Relaxed structures: GaS on GaSe

In the stack, the two sheets are strained by up to about 3% to share a cell.

The stack (Ga50S26Se24), relaxed in r2SCAN+rVV10:
100
Lattice="12.9409 0 0 -6.4705 11.2072 0 0 0 26.8863" pbc="T T F"
Se 2.158 0 6.996
Se 8.628 0 6.995
Se -1.079 1.869 6.996
Se 5.392 1.869 6.995
Se 2.156 3.735 6.996
Se 8.627 3.735 6.995
Se -1.077 5.604 6.996
Se 5.393 5.603 6.996
Se -4.314 7.472 6.996
Se 2.156 7.472 6.996
Se -1.078 9.338 6.996
Se 5.391 9.338 6.996
Ga -0.001 0 8.162
Ga 6.471 0.001 8.163
Ga 3.236 1.868 8.168
Ga 9.705 1.868 8.168
Ga -0.001 3.735 8.168
Ga 6.471 3.735 8.168
Ga -3.235 5.603 8.163
Ga 3.236 5.603 8.163
Ga 0 7.471 8.168
Ga 6.471 7.47 8.168
Ga -3.235 9.339 8.168
Ga 3.235 9.339 8.168
Ga -0.001 0 10.59
Ga 6.47 0 10.593
Ga 3.236 1.87 10.597
Ga 9.704 1.868 10.598
Ga 0 3.737 10.598
Ga 6.471 3.736 10.598
Ga -3.234 5.602 10.593
Ga 3.235 5.604 10.594
Ga 0 7.471 10.6
Ga 6.471 7.47 10.596
Ga -3.233 9.339 10.596
Ga 3.233 9.338 10.598
Se 2.155 0.004 11.753
Se 5.391 1.871 11.768
Se 11.856 1.865 11.761
Se 2.153 3.738 11.767
Se 8.628 3.736 11.77
Se -1.08 5.605 11.77
Se 5.395 5.601 11.767
Se -4.307 7.472 11.76
Se 2.159 7.468 11.77
Se -1.075 9.345 11.766
Se 5.394 9.334 11.756
Se 2.155 11.204 11.768
S 5.785 0.452 15.293
S 9.271 1.325 15.294
S -0.181 2.182 15.302
S 3.3 3.04 15.297
S 6.776 3.905 15.29
S -2.677 4.768 15.29
S 0.81 5.631 15.291
S 4.288 6.495 15.295
S 7.768 7.355 15.306
S -1.682 8.211 15.294
S 1.805 9.081 15.292
S 5.286 9.947 15.309
S -4.169 10.798 15.309
Ga 0.312 0.172 16.373
Ga 3.795 1.029 16.368
Ga 7.274 1.894 16.364
Ga 10.762 2.757 16.368
Ga 1.306 3.62 16.368
Ga 4.787 4.48 16.366
Ga 8.274 5.338 16.367
Ga -1.182 6.204 16.366
Ga 2.3 7.071 16.366
Ga 5.783 7.929 16.37
Ga -3.667 8.786 16.369
Ga -0.186 9.654 16.364
Ga 3.294 10.521 16.368
Ga 0.311 0.169 18.808
Ga 3.794 1.029 18.807
Ga 7.274 1.894 18.807
Ga 10.762 2.757 18.808
Ga 1.306 3.617 18.809
Ga 4.786 4.48 18.808
Ga 8.274 5.342 18.808
Ga -1.179 6.206 18.807
Ga 2.302 7.07 18.807
Ga 5.784 7.93 18.809
Ga -3.669 8.788 18.807
Ga -0.186 9.654 18.806
Ga 3.294 10.519 18.807
S 5.784 0.456 19.88
S 9.267 1.321 19.88
S -0.187 2.179 19.879
S 3.298 3.044 19.88
S 6.778 3.905 19.878
S -2.676 4.768 19.878
S 0.809 5.63 19.88
S 4.29 6.492 19.879
S 7.776 7.354 19.879
S -1.678 8.216 19.879
S 1.805 9.079 19.879
S 5.284 9.943 19.878
S -4.169 10.803 19.879
